Relaxed structures from a DFT study of the gas-phase reaction Si(OCH3)3(CH2CH2CH3) + SiH(OSiH3)3 → Si(OCH3)2(CH2CH2CH3)(Si(OSiH3)3) + CH3OH; second reactant: a molecular model of a hydride, surface modeled: silica

They can include metastable forms and fragments. Learned potentials proposed many of the starting structures.

A free molecule (5 C, 22 H, 5 O and 5 Si atoms, singlet), relaxed in ωB97X-D3(BJ):
37
pbc="F F F"
C -1.262 -0.267 -2.673
H -0.875 -0.904 -1.861
H -1.821 -0.924 -3.358
H -0.396 0.136 -3.224
C -2.144 0.86 -2.138
H -2.972 0.422 -1.554
H -2.617 1.384 -2.987
C -1.387 1.878 -1.272
H -2.06 2.692 -0.951
H -0.592 2.366 -1.864
Si -0.599 1.186 0.269
O -1.596 0.114 1.044
C -2.879 0.462 1.537
H -3.494 0.948 0.76
H -2.8 1.147 2.398
H -3.388 -0.458 1.862
O -0.296 2.5 1.214
C 0.331 2.399 2.484
H 0.011 3.253 3.099
H 1.427 2.421 2.38
H 0.051 1.467 3.005
Si 1.248 -0.204 0.013
O 2.005 -0.01 -1.419
Si 2.543 -0.996 -2.619
H 3.804 -1.664 -2.204
H 2.798 -0.155 -3.814
H 1.53 -2.029 -2.949
O 0.789 -1.775 0.098
Si -0.267 -2.722 0.932
H -1.586 -2.753 0.254
H 0.302 -4.094 0.94
H -0.418 -2.256 2.332
O 2.319 0.068 1.222
Si 3.341 -0.907 2.064
H 2.578 -1.983 2.748
H 4.033 -0.073 3.077
H 4.341 -1.525 1.156

The reactants' complex (6 C, 26 H, 6 O and 5 Si atoms, singlet), relaxed in ωB97X-D3(BJ):
43
pbc="F F F"
C -3.385 1.783 -2.06
H -3.635 1.138 -2.917
H -3.117 2.778 -2.453
H -4.297 1.903 -1.451
C -2.245 1.195 -1.23
H -1.358 1.046 -1.869
H -2.519 0.185 -0.882
C -1.865 2.065 -0.022
H -2.737 2.205 0.642
H -1.579 3.08 -0.349
Si -0.48 1.348 0.971
O -0.158 2.401 2.188
C 0.895 2.155 3.108
H 1.872 2.116 2.598
H 0.748 1.199 3.641
H 0.912 2.972 3.845
O 0.875 1.094 0.071
C 1.482 2.182 -0.611
H 2.456 1.849 -0.997
H 1.643 3.04 0.063
H 0.862 2.509 -1.463
O -0.82 -0.141 1.571
C -1.853 -0.322 2.526
H -2.848 -0.189 2.067
H -1.755 0.385 3.367
H -1.785 -1.348 2.917
Si -0.894 -2.671 -0.066
H -0.973 -3.961 -0.804
H -0.152 -2.906 1.196
H -2.274 -2.215 0.221
O -0.147 -1.568 -1.019
Si 1.286 -1.284 -1.721
H 1.213 -0.038 -2.493
O 2.499 -1.28 -0.639
Si 2.943 -0.863 0.883
H 3.505 0.512 0.914
H 1.83 -0.987 1.849
H 4.025 -1.804 1.277
O 1.622 -2.493 -2.768
Si 2.383 -3.934 -2.566
H 1.903 -4.865 -3.617
H 3.854 -3.769 -2.689
H 2.07 -4.501 -1.227
